Relaxed crystal structures

KMgP (P4/nmm), relaxed in LAK:
{"group": "P4/nmm", "origin": 2, "cell": {"a": 4.423, "c": 7.531}, "sites": [["K", "2c", 0.25, 0.25, 0.3596], ["Mg", "2a", 0.75, 0.25, 0], ["P", "2c", 0.25, 0.25, 0.8138]]}

Mg2BeP2 (P3m1), relaxed in LAK:
{"group": "P3m1", "cell": {"a": 3.863, "c": 6.797}, "sites": [["Mg", "1a", 0, 0, 0], ["Mg", "1b", "1/3", "2/3", 0.6471], ["Be", "1c", "2/3", "1/3", 0.2091], ["P", "1b", "1/3", "2/3", 0.2737], ["P", "1c", "2/3", "1/3", 0.8228]]}

Mg2BeP2 (P-4m2), relaxed in LAK:
{"group": "P-4m2", "cell": {"a": 4.075, "c": 5.498}, "sites": [["Be", "1a", 0, 0, 0], ["Mg", "1c", 0.5, 0.5, 0.5], ["Mg", "1d", 0, 0, 0.5], ["P", "2g", 0, 0.5, 0.2231]]}

Mg2ZnP2 (P3m1), relaxed in LAK:
{"group": "P3m1", "cell": {"a": 4.031, "c": 6.982}, "sites": [["Mg", "1a", 0, 0, 0], ["Mg", "1b", "1/3", "2/3", 0.6685], ["Zn", "1c", "2/3", "1/3", 0.2609], ["P", "1b", "1/3", "2/3", 0.3044], ["P", "1c", "2/3", "1/3", 0.8318]]}

MgBeP2 (C2), relaxed in LAK:
{"group": "C2", "cell": {"a": 5.45, "b": 5.037, "c": 5.071, "beta": 115.9}, "sites": [["Be", "2a", 0, 0, 0], ["Mg", "2b", 0, 0.2922, 0.5], ["P", "4c", 0.3401, 0.2879, 0.2666]]}

Mg2BeP2 (P-4m2), relaxed in LAK:
{"group": "P-4m2", "cell": {"a": 3.695, "c": 5.791}, "sites": [["Be", "1a", 0, 0, 0], ["Mg", "2g", 0, 0.5, 0.6772], ["P", "2g", 0, 0.5, 0.227]]}
